Relaxed structures: Cmcm TiSi2(010) on R32 Ga7Te10(01-12)

12 cells of TiSi2(010) on 1 of Ga7Te10(01-12), with [100] along [01-1-1]; the film is strained by +0.9% and −3.2% in the plane and +1.1% along its normal. The learned potential PET-MAD placed the film on the substrate, for up to three pairs of terminations. DFT then relaxed up to 6 Å on each side of the interface, with the rest of the substrate held and the rest of the film rigid, and the same atoms of each slab alone.

The interface (56 Ga, 96 Si, 80 Te and 48 Ti atoms), relaxed in r2SCAN+rVV10:
280
Lattice="10.2237 0 0 0 14.3833 0 0 0 56" pbc="T T F"
Te 0.302 5.993 7.318
Te 7.864 12.611 8.148
Ga 4.647 3.674 8.212
Ga 9.065 10.288 8.428
Te 7.324 8.446 8.54
Te 8.714 2.454 8.559
Te 1.292 10.125 8.815
Te 4.728 0.679 8.92
Ga 9.472 0.109 9.003
Ga 1.19 7.513 9.07
Te 3.774 7.214 9.658
Te 2.015 3.575 9.789
Ga 6.684 1.876 10.136
Te 4.523 11.44 10.289
Te 1.132 13.74 10.596
Ga 6.935 12.198 10.691
Ga 2.994 1.349 10.779
Te 6.25 4.316 10.962
Ga 8.119 8.37 11.002
Ga 3.726 4.992 11.13
Te 10.017 6.6 11.264
Ga 4.259 9.128 11.417
Te 8.829 10.8 11.942
Te 7.218 0.077 12.067
Ga 9.834 0.29 12.607
Te 9.843 2.925 12.658
Te 6.194 7.913 12.774
Te 2.182 9.566 13.052
Te 3.702 1.228 13.282
Ga 1.039 7.192 13.52
Te 3.054 5.436 13.678
Ga 1.985 3.023 13.911
Ga 7.157 10.139 13.902
Te 5.43 11.927 14.523
Te 0.318 13.109 14.523
Ga 8.876 3.023 15.136
Ga 3.703 10.139 15.145
Te 7.806 5.436 15.369
Ga 9.821 7.192 15.527
Te 7.158 1.228 15.764
Te 8.678 9.566 15.995
Te 4.666 7.913 16.273
Te 1.009 2.889 16.392
Ga 1.062 0.242 16.476
Te 3.673 0 16.97
Te 2.024 10.773 17.121
Te 4.481 4.233 17.513
Ga 6.587 9.157 17.606
Te 0.924 6.572 17.768
Ga 6.927 4.984 17.851
Ga 2.798 8.413 18.113
Ga 7.956 1.222 18.199
Ga 3.827 12.176 18.462
Te 9.83 13.764 18.544
Ga 4.167 1.965 18.706
Te 6.273 11.425 18.8
Te 8.73 3.581 19.191
Te 7.081 7.192 19.343
Ga 9.692 7.434 19.837
Te 9.745 10.081 19.92
Te 6.088 0.721 20.04
Te 2.076 2.375 20.318
Te 3.596 8.42 20.548
Ga 0.933 0 20.786
Te 2.948 12.628 20.944
Ga 7.051 2.947 21.167
Ga 1.878 10.214 21.177
Te 5.324 4.735 21.789
Te 0.212 5.918 21.789
Ga 3.597 2.947 22.411
Ga 8.77 10.214 22.401
Te 7.7 12.628 22.635
Ga 9.715 0 22.793
Te 7.052 8.42 23.03
Te 8.572 2.375 23.261
Te 4.56 0.721 23.538
Ga 0.956 7.434 23.742
Te 0.903 10.081 23.658
Te 3.567 7.192 24.236
Te 1.918 3.581 24.387
Te 4.375 11.425 24.779
Ga 6.481 1.965 24.872
Te 0.818 13.764 25.034
Ga 6.821 12.176 25.117
Ga 2.692 1.222 25.379
Ga 7.85 8.413 25.465
Ga 3.721 4.984 25.727
Te 9.724 6.572 25.81
Ga 4.061 9.157 25.972
Te 6.167 4.233 26.066
Te 8.624 10.773 26.457
Te 6.975 0 26.608
Ga 9.586 0.242 27.102
Te 9.639 2.889 27.186
Te 5.982 7.913 27.306
Te 1.97 9.566 27.584
Te 3.49 1.228 27.814
Ga 0.827 7.192 28.052
Te 2.842 5.436 28.209
Ga 1.772 3.023 28.443
Ga 6.945 10.139 28.433
Te 5.218 11.927 29.055
Te 0.106 13.109 29.055
Ga 8.664 3.023 29.667
Ga 3.491 10.139 29.677
Te 7.594 5.436 29.901
Ga 9.609 7.192 30.059
Te 6.946 1.228 30.296
Te 8.466 9.566 30.526
Ga 0.918 0.255 30.93
Te 0.806 2.889 30.921
Te 4.408 7.99 30.94
Te 3.534 0.003 31.344
Te 1.79 10.909 31.534
Te 4.34 4.041 31.566
Ga 6.434 9.078 32.242
Te 0.792 6.588 32.277
Ga 6.648 4.89 32.387
Ga 7.773 1.089 32.674
Ga 2.478 8.637 32.789
Ga 3.76 12.188 32.815
Te 9.566 13.586 32.793
Ga 3.996 1.981 33.117
Te 8.596 3.497 33.71
Te 7.014 7.077 33.901
Te 5.911 11.073 33.889
Te 5.772 0.385 34.342
Ga 9.662 6.855 34.584
Te 1.96 2.214 34.794
Te 9.515 9.736 34.787
Te 3.572 7.022 34.86
Te 2.376 12.687 35.004
Ga 0.198 0.076 35.101
Te 4.696 4.235 35.126
Ga 1.948 9.428 35.272
Ga 8.044 1.632 35.561
Ti 5.877 7.412 36.898
Ti 2.496 0.337 37.064
Ti 2.555 3.88 37.07
Ti 9.435 7.595 37.084
Ti 5.919 11.112 37.083
Ti 6.011 0.408 37.167
Ti 9.319 3.882 37.207
Ti 2.531 7.503 37.242
Ti 9.356 11.063 37.18
Ti 5.979 3.913 37.337
Ti 2.551 11.167 37.261
Ti 9.33 0.352 37.362
Si 7.547 9.285 37.516
Si 4.324 12.966 37.542
Si 0.817 5.701 37.59
Si 7.692 5.743 37.567
Si 4.29 9.322 37.643
Si 7.629 12.898 37.577
Si 0.808 2.129 37.747
Si 4.257 2.103 37.707
Si 0.878 9.337 37.736
Si 0.778 12.912 37.729
Si 4.222 5.696 37.773
Si 7.646 2.154 37.905
Si 7.632 7.52 39.148
Si 4.252 0.304 39.241
Si 4.284 11.142 39.214
Si 7.617 11.097 39.178
Si 0.842 0.318 39.323
Si 7.623 0.284 39.32
Si 4.215 3.906 39.306
Si 0.832 3.952 39.259
Si 7.672 3.989 39.335
Si 0.817 7.507 39.255
Si 4.26 7.539 39.25
Si 0.82 11.12 39.321
Ti 2.533 2.116 39.946
Ti 2.529 5.735 39.934
Ti 5.944 5.741 39.932
Ti 9.354 5.747 39.929
Ti 2.542 9.328 39.92
Ti 5.952 9.306 39.905
Ti 9.33 9.311 39.914
Ti 2.554 12.912 39.936
Ti 5.939 12.905 39.939
Ti 9.334 12.9 39.949
Ti 5.941 2.128 39.963
Ti 9.36 2.133 39.965
Si 2.538 0.32 41.902
Si 5.938 0.328 41.903
Si 9.352 0.323 41.906
Si 2.533 3.93 41.905
Si 5.942 3.929 41.907
Si 9.356 3.93 41.902
Si 0.832 5.732 41.947
Si 4.236 5.73 41.948
Si 7.646 5.729 41.942
Si 2.534 7.53 41.895
Si 5.946 7.519 41.891
Si 9.343 7.527 41.887
Si 0.824 9.318 41.942
Si 4.245 9.322 41.934
Si 7.644 9.318 41.932
Si 2.538 11.113 41.895
Si 5.944 11.116 41.891
Si 9.342 11.115 41.896
Si 0.832 12.91 41.946
Si 4.24 12.909 41.944
Si 7.642 12.91 41.949
Si 0.836 2.127 41.958
Si 4.234 2.123 41.952
Si 7.647 2.129 41.968
Ti 0.83 0.329 43.906
Ti 4.238 0.329 43.906
Ti 7.646 0.329 43.906
Ti 0.83 3.925 43.906
Ti 4.238 3.925 43.906
Ti 7.646 3.925 43.906
Ti 0.83 7.521 43.906
Ti 4.238 7.521 43.906
Ti 7.646 7.521 43.906
Ti 0.83 11.117 43.906
Ti 4.238 11.117 43.906
Ti 7.646 11.117 43.906
Si 2.534 2.127 44.551
Si 5.942 2.127 44.551
Si 9.349 2.127 44.551
Si 2.534 5.723 44.551
Si 5.942 5.723 44.551
Si 9.349 5.723 44.551
Si 2.534 9.319 44.551
Si 5.942 9.319 44.551
Si 9.349 9.319 44.551
Si 2.534 12.914 44.551
Si 5.942 12.914 44.551
Si 9.349 12.914 44.551
Si 2.532 0.331 46.141
Si 5.94 0.331 46.141
Si 9.348 0.331 46.141
Si 2.532 3.927 46.141
Si 5.94 3.927 46.141
Si 9.348 3.927 46.141
Si 2.532 7.523 46.141
Si 5.94 7.523 46.141
Si 9.348 7.523 46.141
Si 2.532 11.119 46.141
Si 5.94 11.119 46.141
Si 9.348 11.119 46.141
Ti 0.829 2.129 46.685
Ti 4.237 2.129 46.685
Ti 7.644 2.129 46.685
Ti 0.829 5.725 46.685
Ti 4.237 5.725 46.685
Ti 7.644 5.725 46.685
Ti 0.829 9.321 46.685
Ti 4.237 9.321 46.685
Ti 7.644 9.321 46.685
Ti 0.829 12.916 46.685
Ti 4.237 12.916 46.685
Ti 7.644 12.916 46.685
Si 0.829 0.338 48.707
Si 4.237 0.338 48.707
Si 7.645 0.338 48.707
Si 2.531 2.131 48.733
Si 5.939 2.131 48.733
Si 9.347 2.131 48.733
Si 0.829 3.934 48.707
Si 4.237 3.934 48.707
Si 7.645 3.934 48.707
Si 2.531 5.727 48.733
Si 5.939 5.727 48.733
Si 9.347 5.727 48.733
Si 0.829 7.53 48.707
Si 4.237 7.53 48.707
Si 7.645 7.53 48.707
Si 2.531 9.323 48.733
Si 5.939 9.323 48.733
Si 9.347 9.323 48.733
Si 0.829 11.126 48.707
Si 4.237 11.126 48.707
Si 7.645 11.126 48.707
Si 2.531 12.919 48.733
Si 5.939 12.919 48.733
Si 9.347 12.919 48.733

The strained slab of Cmcm TiSi2(010) alone (96 Si and 48 Ti atoms), relaxed in r2SCAN+rVV10:
144
Lattice="10.2237 0 0 0 14.3833 0 0 0 25.6" pbc="T T F"
Ti 9.346 0.328 7.039
Ti 9.346 3.923 7.039
Ti 9.346 7.519 7.039
Ti 9.346 11.115 7.039
Ti 2.532 0.33 7.051
Ti 5.936 0.326 7.05
Si 0.829 2.126 7.1
Ti 2.531 3.921 7.051
Ti 5.936 3.925 7.05
Si 7.639 5.721 7.097
Ti 2.532 7.521 7.051
Ti 5.936 7.518 7.05
Si 0.829 9.317 7.105
Ti 2.531 11.113 7.051
Ti 5.936 11.117 7.05
Si 7.639 12.913 7.093
Si 4.228 2.126 7.309
Si 4.24 5.721 7.317
Si 4.228 9.317 7.309
Si 4.24 12.913 7.317
Si 7.646 2.126 7.386
Si 0.822 5.721 7.384
Si 7.646 9.317 7.384
Si 0.822 12.913 7.384
Si 4.234 0.329 9.014
Si 7.641 0.278 8.983
Si 0.826 0.376 8.984
Si 0.826 3.875 8.984
Si 4.234 3.922 9.014
Si 7.641 3.973 8.984
Si 4.234 7.521 9.014
Si 7.641 7.471 8.984
Si 0.826 7.567 8.985
Si 0.826 11.068 8.985
Si 4.234 11.114 9.014
Si 7.641 11.165 8.983
Ti 2.543 2.126 9.725
Ti 5.947 2.126 9.709
Ti 9.323 2.126 9.718
Ti 2.522 5.721 9.709
Ti 5.924 5.721 9.725
Ti 9.368 5.721 9.718
Ti 2.542 9.317 9.725
Ti 5.947 9.317 9.709
Ti 9.323 9.317 9.717
Ti 2.522 12.913 9.709
Ti 5.924 12.913 9.725
Ti 9.368 12.913 9.718
Si 2.529 0.327 11.677
Si 5.939 0.328 11.677
Si 9.345 0.328 11.675
Si 0.824 2.126 11.731
Si 4.234 2.126 11.734
Si 7.643 2.126 11.732
Si 2.529 3.924 11.677
Si 5.939 3.923 11.677
Si 9.345 3.924 11.675
Si 0.824 5.721 11.731
Si 4.234 5.721 11.734
Si 7.643 5.721 11.731
Si 2.529 7.519 11.677
Si 5.939 7.52 11.676
Si 9.345 7.519 11.675
Si 0.824 9.317 11.731
Si 4.234 9.317 11.734
Si 7.643 9.317 11.731
Si 2.529 11.116 11.677
Si 5.939 11.115 11.677
Si 9.345 11.115 11.675
Si 0.824 12.913 11.732
Si 4.234 12.913 11.734
Si 7.643 12.913 11.731
Ti 0.826 0.328 13.694
Ti 4.234 0.328 13.694
Ti 7.642 0.328 13.694
Ti 0.826 3.923 13.694
Ti 4.234 3.923 13.694
Ti 7.642 3.923 13.694
Ti 0.826 7.519 13.694
Ti 4.234 7.519 13.694
Ti 7.642 7.519 13.694
Ti 0.826 11.115 13.694
Ti 4.234 11.115 13.694
Ti 7.642 11.115 13.694
Si 2.529 2.125 14.339
Si 5.937 2.125 14.339
Si 9.345 2.125 14.339
Si 2.529 5.721 14.339
Si 5.937 5.721 14.339
Si 9.345 5.721 14.339
Si 2.529 9.317 14.339
Si 5.937 9.317 14.339
Si 9.345 9.317 14.339
Si 2.529 12.913 14.339
Si 5.937 12.913 14.339
Si 9.345 12.913 14.339
Si 2.527 0.33 15.929
Si 5.935 0.33 15.929
Si 9.343 0.33 15.929
Si 2.527 3.925 15.929
Si 5.935 3.925 15.929
Si 9.343 3.925 15.929
Si 2.527 7.521 15.929
Si 5.935 7.521 15.929
Si 9.343 7.521 15.929
Si 2.527 11.117 15.929
Si 5.935 11.117 15.929
Si 9.343 11.117 15.929
Ti 0.824 2.127 16.473
Ti 4.232 2.127 16.473
Ti 7.64 2.127 16.473
Ti 0.824 5.723 16.473
Ti 4.232 5.723 16.473
Ti 7.64 5.723 16.473
Ti 0.824 9.319 16.473
Ti 4.232 9.319 16.473
Ti 7.64 9.319 16.473
Ti 0.824 12.915 16.473
Ti 4.232 12.915 16.473
Ti 7.64 12.915 16.473
Si 0.824 0.336 18.495
Si 4.232 0.336 18.495
Si 7.64 0.336 18.495
Si 2.526 2.13 18.521
Si 5.934 2.13 18.521
Si 9.342 2.13 18.521
Si 0.824 3.932 18.495
Si 4.232 3.932 18.495
Si 7.64 3.932 18.495
Si 2.526 5.726 18.521
Si 5.934 5.726 18.521
Si 9.342 5.726 18.521
Si 0.824 7.528 18.495
Si 4.232 7.528 18.495
Si 7.64 7.528 18.495
Si 2.526 9.321 18.521
Si 5.934 9.321 18.521
Si 9.342 9.321 18.521
Si 0.824 11.124 18.495
Si 4.232 11.124 18.495
Si 7.64 11.124 18.495
Si 2.526 12.917 18.521
Si 5.934 12.917 18.521
Si 9.342 12.917 18.521

The interface (56 Ga, 96 Si, 80 Te and 48 Ti atoms), relaxed in r2SCAN+rVV10:
280
Lattice="10.2237 0 0 0 14.3833 0 0 0 56" pbc="T T F"
Te 0.302 5.993 6.946
Ga 4.647 3.674 7.84
Te 7.864 12.611 7.777
Ga 9.065 10.288 8.056
Te 8.714 2.454 8.187
Te 7.324 8.446 8.169
Te 1.292 10.125 8.443
Te 4.728 0.679 8.548
Ga 9.472 0.109 8.631
Ga 1.19 7.513 8.699
Te 3.774 7.214 9.286
Te 2.015 3.575 9.417
Ga 6.684 1.876 9.764
Te 4.523 11.44 9.917
Te 1.132 13.74 10.224
Ga 6.935 12.198 10.319
Ga 2.994 1.349 10.407
Te 6.25 4.316 10.591
Ga 8.119 8.37 10.63
Ga 3.726 4.992 10.759
Te 10.017 6.6 10.892
Ga 4.259 9.128 11.045
Te 8.829 10.8 11.571
Te 7.218 0.077 11.695
Ga 9.834 0.29 12.235
Te 9.843 2.925 12.286
Te 6.194 7.913 12.402
Te 2.182 9.566 12.68
Te 3.702 1.228 12.911
Ga 1.039 7.192 13.148
Te 3.054 5.436 13.306
Ga 1.985 3.023 13.539
Ga 7.157 10.139 13.53
Te 5.43 11.927 14.152
Te 0.318 13.109 14.152
Ga 8.876 3.023 14.764
Ga 3.703 10.139 14.774
Te 7.806 5.436 14.997
Ga 9.821 7.192 15.155
Te 7.158 1.228 15.393
Te 8.678 9.566 15.623
Te 4.666 7.913 15.901
Te 1.009 2.889 16.021
Ga 1.062 0.242 16.104
Te 3.673 0 16.598
Te 2.024 10.773 16.75
Te 4.481 4.233 17.141
Ga 6.587 9.157 17.235
Te 0.924 6.572 17.397
Ga 6.927 4.984 17.479
Ga 2.798 8.413 17.742
Ga 7.956 1.222 17.828
Ga 3.827 12.176 18.09
Te 9.83 13.764 18.173
Ga 4.167 1.965 18.334
Te 6.273 11.425 18.428
Te 8.73 3.581 18.82
Te 7.081 7.192 18.971
Ga 9.692 7.434 19.465
Te 9.745 10.081 19.548
Te 6.088 0.721 19.668
Te 2.076 2.375 19.946
Te 3.596 8.42 20.177
Ga 0.933 0 20.414
Te 2.948 12.628 20.572
Ga 7.051 2.947 20.796
Ga 1.878 10.214 20.805
Te 5.324 4.735 21.417
Te 0.212 5.918 21.417
Ga 3.597 2.947 22.04
Ga 8.77 10.214 22.03
Te 7.7 12.628 22.263
Ga 9.715 0 22.421
Te 7.052 8.42 22.658
Te 8.572 2.375 22.889
Te 4.56 0.721 23.167
Te 0.903 10.081 23.287
Ga 0.956 7.434 23.37
Te 3.567 7.192 23.864
Te 1.918 3.581 24.015
Te 4.375 11.425 24.407
Ga 6.481 1.965 24.5
Ga 6.821 12.176 24.745
Te 0.818 13.764 24.663
Ga 2.692 1.222 25.007
Ga 7.85 8.413 25.093
Ga 3.721 4.984 25.356
Te 9.724 6.572 25.438
Ga 4.061 9.157 25.6
Te 6.167 4.233 25.694
Te 8.624 10.773 26.085
Te 6.975 0 26.237
Ga 9.586 0.242 26.731
Te 9.639 2.889 26.814
Te 5.982 7.913 26.934
Te 1.97 9.566 27.212
Te 3.49 1.228 27.442
Ga 0.827 7.192 27.68
Te 2.842 5.436 27.838
Ga 1.772 3.023 28.071
Ga 6.945 10.139 28.061
Te 5.218 11.927 28.683
Te 0.106 13.109 28.683
Ga 8.664 3.023 29.296
Ga 3.491 10.139 29.305
Te 7.594 5.436 29.529
Ga 9.609 7.192 29.687
Te 6.946 1.228 29.924
Te 8.466 9.566 30.155
Te 4.41 7.905 30.389
Te 0.789 2.901 30.546
Ga 0.826 0.248 30.654
Te 3.478 0.097 31.018
Te 1.792 10.771 31.269
Te 4.33 4.197 31.563
Ga 6.346 9.174 31.7
Ga 6.729 5.027 31.984
Te 0.563 6.577 32.075
Ga 2.489 8.335 32.21
Ga 7.793 1.216 32.332
Ga 3.739 12.21 32.327
Te 9.657 13.797 32.795
Ga 4.023 1.974 32.856
Te 6.1 11.449 32.924
Te 8.547 3.615 33.291
Te 6.707 7.248 33.442
Te 5.948 0.724 34.209
Te 1.871 2.64 34.231
Te 9.259 9.992 34.238
Ga 9.248 7.25 34.328
Te 3.417 8.696 34.6
Te 2.757 12.803 34.79
Ga 1.507 10.479 35.048
Ga 0.512 0.472 35.07
Te 4.914 4.722 35.265
Ga 7.007 2.951 35.367
Si 8.789 6.458 36.656
Si 8.657 10.046 36.815
Si 1.888 2.859 36.858
Si 8.742 2.865 37.167
Si 5.282 6.492 37.205
Si 5.284 10.058 37.231
Si 1.8 13.645 37.234
Si 8.665 13.635 37.18
Si 1.825 6.479 37.278
Si 5.276 13.666 37.282
Si 5.17 2.864 37.392
Si 1.806 10.054 37.398
Ti 0.139 1.036 37.695
Ti 6.959 1.083 37.704
Ti 0.174 4.671 37.729
Ti 6.983 4.686 37.665
Ti 7.012 8.243 37.696
Ti 3.55 8.256 37.716
Ti 3.558 11.899 37.704
Ti 6.973 11.851 37.719
Ti 3.521 1.059 37.783
Ti 3.528 4.686 37.769
Ti 0.119 8.254 37.784
Ti 0.106 11.816 37.779
Si 1.838 1.06 39.736
Si 5.251 1.08 39.734
Si 8.66 1.061 39.723
Si 0.145 2.875 39.672
Si 3.53 2.871 39.702
Si 6.969 2.879 39.661
Si 1.833 4.666 39.745
Si 5.261 4.677 39.71
Si 8.68 4.676 39.708
Si 0.142 6.461 39.686
Si 3.546 6.469 39.697
Si 6.984 6.471 39.664
Si 1.847 8.254 39.749
Si 5.276 8.251 39.706
Si 8.666 8.262 39.723
Si 0.135 10.055 39.692
Si 3.567 10.056 39.68
Si 6.968 10.051 39.657
Si 8.654 11.845 39.726
Si 1.85 11.856 39.737
Si 5.263 11.857 39.718
Si 0.131 13.645 39.694
Si 6.959 13.648 39.682
Si 3.55 13.655 39.696
Ti 1.841 2.862 41.728
Ti 5.26 2.868 41.704
Ti 8.664 2.865 41.697
Ti 1.848 6.458 41.728
Ti 5.266 6.461 41.706
Ti 8.661 6.456 41.724
Ti 1.854 10.062 41.714
Ti 5.262 10.055 41.707
Ti 8.659 10.054 41.735
Ti 1.848 13.656 41.723
Ti 5.259 13.656 41.715
Ti 8.658 13.655 41.715
Si 0.145 1.067 42.334
Si 3.553 1.067 42.334
Si 6.961 1.067 42.334
Si 0.145 4.663 42.334
Si 3.553 4.663 42.334
Si 6.961 4.663 42.334
Si 0.145 8.259 42.334
Si 3.553 8.259 42.334
Si 6.961 8.259 42.334
Si 0.145 11.855 42.334
Si 3.553 11.855 42.334
Si 6.961 11.855 42.334
Si 0.145 2.865 43.899
Si 3.553 2.865 43.899
Si 6.961 2.865 43.899
Si 0.145 6.461 43.899
Si 3.553 6.461 43.899
Si 6.961 6.461 43.899
Si 0.145 10.057 43.899
Si 3.553 10.057 43.899
Si 6.961 10.057 43.899
Si 0.145 13.653 43.899
Si 3.553 13.653 43.899
Si 6.961 13.653 43.899
Ti 1.849 1.068 44.5
Ti 5.257 1.068 44.5
Ti 8.665 1.068 44.5
Ti 1.849 4.664 44.5
Ti 5.257 4.664 44.5
Ti 8.665 4.664 44.5
Ti 1.849 8.26 44.5
Ti 5.257 8.26 44.5
Ti 8.665 8.26 44.5
Ti 1.849 11.855 44.5
Ti 5.257 11.855 44.5
Ti 8.665 11.855 44.5
Si 0.146 1.071 46.538
Si 3.554 1.071 46.538
Si 6.962 1.071 46.538
Si 1.851 2.868 46.486
Si 5.259 2.868 46.486
Si 8.667 2.868 46.486
Si 0.146 4.667 46.538
Si 3.554 4.667 46.538
Si 6.962 4.667 46.538
Si 1.851 6.464 46.486
Si 5.259 6.464 46.486
Si 8.667 6.464 46.486
Si 0.146 8.263 46.538
Si 3.554 8.263 46.538
Si 6.962 8.263 46.538
Si 1.851 10.06 46.486
Si 5.259 10.06 46.486
Si 8.667 10.06 46.486
Si 0.146 11.859 46.538
Si 3.554 11.859 46.538
Si 6.962 11.859 46.538
Si 1.851 13.656 46.486
Si 5.259 13.656 46.486
Si 8.667 13.656 46.486
Ti 0.146 2.866 48.478
Ti 3.554 2.866 48.478
Ti 6.962 2.866 48.478
Ti 0.146 6.462 48.478
Ti 3.554 6.462 48.478
Ti 6.962 6.462 48.478
Ti 0.146 10.057 48.478
Ti 3.554 10.057 48.478
Ti 6.962 10.057 48.478
Ti 0.146 13.653 48.478
Ti 3.554 13.653 48.478
Ti 6.962 13.653 48.478
Si 1.851 1.067 49.106
Si 5.259 1.067 49.106
Si 8.666 1.067 49.106
Si 1.851 4.663 49.106
Si 5.259 4.663 49.106
Si 8.666 4.663 49.106
Si 1.851 8.259 49.106
Si 5.259 8.259 49.106
Si 8.666 8.259 49.106
Si 1.851 11.855 49.106
Si 5.259 11.855 49.106
Si 8.666 11.855 49.106

The strained slab of Cmcm TiSi2(010) alone (96 Si and 48 Ti atoms), relaxed in r2SCAN+rVV10:
144
Lattice="10.2237 0 0 0 14.3833 0 0 0 25.6" pbc="T T F"
Si 1.843 2.877 6.922
Si 5.251 2.877 6.922
Si 8.658 2.877 6.922
Si 1.843 6.473 6.922
Si 5.251 6.473 6.922
Si 8.658 6.473 6.922
Si 1.843 10.069 6.922
Si 5.251 10.069 6.922
Si 8.658 10.069 6.922
Si 1.843 13.665 6.922
Si 5.251 13.665 6.922
Si 8.658 13.665 6.922
Ti 0.139 1.079 7.419
Ti 3.547 1.079 7.419
Ti 6.955 1.079 7.419
Ti 0.139 4.675 7.419
Ti 3.547 4.675 7.419
Ti 6.955 4.675 7.419
Ti 0.139 8.271 7.419
Ti 3.547 8.271 7.419
Ti 6.954 8.271 7.419
Ti 0.139 11.867 7.419
Ti 3.547 11.867 7.419
Ti 6.955 11.867 7.419
Si 1.842 1.079 9.412
Si 5.251 1.079 9.412
Si 8.659 1.079 9.412
Si 0.138 2.877 9.376
Si 3.546 2.877 9.376
Si 6.954 2.877 9.377
Si 1.843 4.675 9.412
Si 5.251 4.675 9.412
Si 8.658 4.675 9.412
Si 0.138 6.473 9.376
Si 3.546 6.473 9.376
Si 6.954 6.473 9.376
Si 1.843 8.271 9.412
Si 5.25 8.271 9.412
Si 8.658 8.271 9.412
Si 0.138 10.069 9.376
Si 3.546 10.069 9.376
Si 6.954 10.069 9.377
Si 1.843 11.867 9.412
Si 5.25 11.867 9.412
Si 8.659 11.867 9.412
Si 0.138 13.665 9.376
Si 3.546 13.665 9.377
Si 6.954 13.665 9.376
Ti 1.842 2.877 11.393
Ti 5.25 2.877 11.394
Ti 8.658 2.877 11.394
Ti 1.842 6.473 11.393
Ti 5.25 6.473 11.394
Ti 8.658 6.473 11.393
Ti 1.842 10.069 11.394
Ti 5.25 10.069 11.394
Ti 8.658 10.069 11.393
Ti 1.842 13.665 11.394
Ti 5.25 13.665 11.393
Ti 8.658 13.665 11.394
Si 0.138 1.079 12.022
Si 3.546 1.079 12.022
Si 6.954 1.079 12.022
Si 0.138 4.675 12.022
Si 3.546 4.675 12.022
Si 6.954 4.675 12.022
Si 0.138 8.271 12.022
Si 3.546 8.271 12.022
Si 6.954 8.271 12.022
Si 0.138 11.867 12.022
Si 3.546 11.867 12.022
Si 6.954 11.867 12.022
Si 0.138 2.877 13.587
Si 3.546 2.877 13.587
Si 6.954 2.877 13.587
Si 0.138 6.473 13.587
Si 3.546 6.473 13.587
Si 6.954 6.473 13.587
Si 0.138 10.069 13.587
Si 3.546 10.069 13.587
Si 6.954 10.069 13.587
Si 0.138 13.664 13.587
Si 3.546 13.664 13.587
Si 6.954 13.664 13.587
Ti 1.843 1.08 14.188
Ti 5.25 1.08 14.188
Ti 8.658 1.08 14.188
Ti 1.843 4.676 14.188
Ti 5.25 4.676 14.188
Ti 8.658 4.676 14.188
Ti 1.843 8.271 14.188
Ti 5.25 8.271 14.188
Ti 8.658 8.271 14.188
Ti 1.843 11.867 14.188
Ti 5.25 11.867 14.188
Ti 8.658 11.867 14.188
Si 0.14 1.083 16.227
Si 3.548 1.083 16.227
Si 6.955 1.083 16.227
Si 1.844 2.88 16.174
Si 5.252 2.88 16.174
Si 8.66 2.88 16.174
Si 0.14 4.679 16.227
Si 3.548 4.679 16.227
Si 6.955 4.679 16.227
Si 1.844 6.476 16.174
Si 5.252 6.476 16.174
Si 8.66 6.476 16.174
Si 0.14 8.275 16.227
Si 3.548 8.275 16.227
Si 6.955 8.275 16.227
Si 1.844 10.072 16.174
Si 5.252 10.072 16.174
Si 8.66 10.072 16.174
Si 0.14 11.871 16.227
Si 3.548 11.871 16.227
Si 6.955 11.871 16.227
Si 1.844 13.668 16.174
Si 5.252 13.668 16.174
Si 8.66 13.668 16.174
Ti 0.139 2.878 18.167
Ti 3.547 2.878 18.167
Ti 6.955 2.878 18.167
Ti 0.139 6.473 18.167
Ti 3.547 6.473 18.167
Ti 6.955 6.473 18.167
Ti 0.139 10.069 18.167
Ti 3.547 10.069 18.167
Ti 6.955 10.069 18.167
Ti 0.139 13.665 18.167
Ti 3.547 13.665 18.167
Ti 6.955 13.665 18.167
Si 1.844 1.079 18.794
Si 5.252 1.079 18.794
Si 8.66 1.079 18.794
Si 1.844 4.675 18.794
Si 5.252 4.675 18.794
Si 8.66 4.675 18.794
Si 1.844 8.271 18.794
Si 5.252 8.271 18.794
Si 8.66 8.271 18.794
Si 1.844 11.866 18.794
Si 5.252 11.866 18.794
Si 8.66 11.866 18.794
